Relaxed structures: C2/m SrBi2O4(100) on P63/mmc BN(0001)

2 cells of SrBi2O4(100) on 10 of BN(0001), with [010] along [1-100]; the film is strained by +3.6% and −0.1% in the plane and −1.1% along its normal. The learned potential PET-MAD placed the film on the substrate, for up to three pairs of terminations. DFT then relaxed up to 6 Å on each side of the interface, with the rest of the substrate held and the rest of the film rigid, and the same atoms of each slab alone.

The interface (60 B, 16 Bi, 60 N, 32 O and 8 Sr atoms), relaxed in r2SCAN+rVV10:
176
Lattice="0 4.3341 0 -12.5114 0 0 0 0 50.4" pbc="T T F"
N -11.244 0.723 7.202
N -8.742 0.723 7.202
N -6.239 0.723 7.202
N -3.737 0.723 7.202
N -1.235 0.723 7.202
B -12.495 1.445 7.202
B -9.992 1.445 7.202
B -7.49 1.445 7.202
B -4.988 1.445 7.202
B -2.486 1.445 7.202
N -12.495 2.89 7.202
N -9.993 2.89 7.202
N -7.49 2.89 7.202
N -4.988 2.89 7.202
N -2.486 2.89 7.202
B -11.244 3.612 7.202
B -8.741 3.612 7.202
B -6.239 3.612 7.202
B -3.737 3.612 7.202
B -1.234 3.612 7.202
B -11.27 0.713 10.525
B -8.768 0.713 10.525
B -6.265 0.713 10.525
B -3.763 0.713 10.525
B -1.261 0.713 10.525
N -10.019 1.436 10.525
N -7.517 1.436 10.525
N -5.014 1.436 10.525
N -2.512 1.436 10.525
N -0.01 1.436 10.525
B -10.019 2.88 10.525
B -7.516 2.88 10.525
B -5.014 2.88 10.525
B -2.512 2.88 10.525
B -0.01 2.88 10.525
N -11.27 3.603 10.525
N -8.768 3.603 10.525
N -6.266 3.603 10.525
N -3.763 3.603 10.525
N -1.261 3.603 10.525
N -11.26 0.722 13.894
N -8.758 0.722 13.894
N -6.256 0.722 13.894
N -3.753 0.722 13.894
N -1.251 0.722 13.894
B -10.009 1.445 13.894
B -7.507 1.445 13.894
B -5.005 1.445 13.894
B -2.502 1.445 13.894
B 0 1.445 13.894
N -10.009 2.889 13.894
N -7.507 2.889 13.894
N -5.005 2.889 13.894
N -2.502 2.889 13.894
N 0 2.889 13.894
B -11.26 3.612 13.894
B -8.758 3.612 13.894
B -6.256 3.612 13.894
B -3.753 3.612 13.894
B -1.251 3.612 13.894
B -11.26 0.722 17.129
B -8.758 0.722 17.129
B -6.256 0.722 17.129
B -3.753 0.722 17.129
B -1.251 0.722 17.129
N -10.009 1.445 17.129
N -7.507 1.445 17.129
N -5.005 1.445 17.129
N -2.502 1.445 17.129
N 0 1.445 17.129
B -10.009 2.889 17.129
B -7.507 2.889 17.129
B -5.005 2.889 17.129
B -2.502 2.889 17.129
B 0 2.889 17.129
N -11.26 3.612 17.129
N -8.758 3.612 17.129
N -6.256 3.612 17.129
N -3.753 3.612 17.129
N -1.251 3.612 17.129
N -11.268 0.737 20.475
N -8.767 0.735 20.47
N -6.264 0.736 20.47
N -3.761 0.736 20.473
N -1.259 0.735 20.478
B -10.017 1.459 20.474
B -7.516 1.457 20.47
B -5.013 1.457 20.472
B -2.51 1.458 20.477
B -0.008 1.458 20.478
N -10.018 2.904 20.472
N -7.515 2.902 20.469
N -5.013 2.902 20.471
N -2.512 2.903 20.476
N -0.008 2.903 20.478
B -11.269 3.626 20.476
B -8.766 3.624 20.471
B -6.264 3.625 20.471
B -3.763 3.626 20.474
B -1.26 3.625 20.478
B -11.311 0.765 23.81
B -8.808 0.767 23.781
B -6.307 0.769 23.797
B -3.805 0.767 23.8
B -1.303 0.764 23.824
N -10.06 1.488 23.78
N -7.558 1.491 23.794
N -5.055 1.491 23.801
N -2.553 1.489 23.811
N -0.051 1.486 23.831
B -10.061 2.933 23.784
B -7.558 2.936 23.791
B -5.058 2.936 23.793
B -2.553 2.934 23.807
B -0.051 2.93 23.833
N -11.312 3.655 23.814
N -8.81 3.657 23.774
N -6.308 3.659 23.795
N -3.805 3.657 23.786
N -1.302 3.654 23.828
Bi -10.097 2.676 27.188
Bi -3.827 2.656 27.193
O -12.228 2.679 27.414
O -5.957 2.657 27.42
O -10.745 0.509 27.466
Bi -6.636 0.492 27.507
O -4.473 0.489 27.472
Bi -0.396 0.511 27.509
O -9.435 2.676 29.098
O -3.173 2.661 29.105
O -6.687 0.498 29.517
O -0.432 0.508 29.52
Sr -10.521 0.503 30.222
Sr -4.264 0.497 30.224
Sr -7.508 2.67 30.667
Sr -1.25 2.674 30.671
O -11.348 2.666 31.326
O -5.095 2.663 31.326
O -8.603 0.513 31.831
O -2.347 0.513 31.831
Bi -11.304 2.655 33.333
Bi -5.048 2.655 33.333
O -11.992 0.495 33.453
O -5.736 0.495 33.453
O -7.215 2.672 33.456
O -0.96 2.672 33.456
Bi -7.873 0.512 33.739
Bi -1.617 0.512 33.739
Bi -10.885 0.498 36.611
Bi -4.63 0.498 36.611
O -6.767 0.513 36.895
O -0.511 0.513 36.895
O -11.543 2.668 36.893
O -5.287 2.668 36.893
Bi -7.454 2.693 37.013
Bi -1.199 2.693 37.013
O -10.158 0.499 38.518
O -3.902 0.499 38.518
O -7.411 2.686 39.028
O -1.155 2.686 39.028
Sr -11.253 2.676 39.69
Sr -4.997 2.676 39.69
Sr -8.242 0.513 40.127
Sr -1.987 0.513 40.127
O -12.069 0.511 40.815
O -5.813 0.511 40.815
O -9.337 2.678 41.265
O -3.081 2.678 41.265
Bi -12.103 0.514 42.827
Bi -5.847 0.514 42.827
O -8.008 0.514 42.887
O -1.753 0.514 42.887
O -6.526 2.682 42.886
O -0.27 2.682 42.886
Bi -8.653 2.68 43.171
Bi -2.397 2.68 43.171

The strained slab of C2/m SrBi2O4(100) alone (16 Bi, 32 O and 8 Sr atoms), relaxed in r2SCAN+rVV10:
56
Lattice="0 4.3341 0 -12.5114 0 0 0 0 30.24" pbc="T T F"
Bi -10.127 2.681 7.114
Bi -3.871 2.681 7.114
O -10.761 0.514 7.424
O -4.505 0.514 7.424
O -12.242 2.681 7.432
O -5.986 2.681 7.432
Bi -6.668 0.514 7.49
Bi -0.413 0.514 7.49
O -9.408 2.681 9.005
O -3.153 2.681 9.005
O -6.691 0.515 9.495
O -0.435 0.515 9.495
Sr -10.514 0.512 10.161
Sr -4.258 0.512 10.161
Sr -7.503 2.684 10.615
Sr -1.248 2.684 10.615
O -11.339 2.677 11.269
O -5.083 2.677 11.269
O -8.604 0.526 11.775
O -2.348 0.526 11.775
Bi -11.305 2.668 13.276
Bi -5.049 2.668 13.276
O -11.993 0.508 13.397
O -5.737 0.508 13.397
O -7.216 2.685 13.4
O -0.961 2.685 13.4
Bi -7.874 0.525 13.682
Bi -1.618 0.525 13.682
Bi -10.886 0.511 16.554
Bi -4.631 0.511 16.554
O -6.768 0.525 16.839
O -0.513 0.525 16.839
O -11.544 2.681 16.836
O -5.288 2.681 16.836
Bi -7.455 2.705 16.957
Bi -1.2 2.705 16.957
O -10.159 0.512 18.462
O -3.903 0.512 18.462
O -7.412 2.699 18.971
O -1.157 2.699 18.971
Sr -11.254 2.688 19.634
Sr -4.998 2.688 19.634
Sr -8.244 0.526 20.071
Sr -1.988 0.526 20.071
O -12.07 0.523 20.759
O -5.814 0.523 20.759
O -9.338 2.69 21.209
O -3.082 2.69 21.209
Bi -12.104 0.527 22.771
O -8.009 0.527 22.831
Bi -5.848 0.527 22.771
O -1.754 0.527 22.831
O -6.527 2.694 22.83
O -0.271 2.694 22.83
Bi -8.654 2.693 23.115
Bi -2.398 2.693 23.115
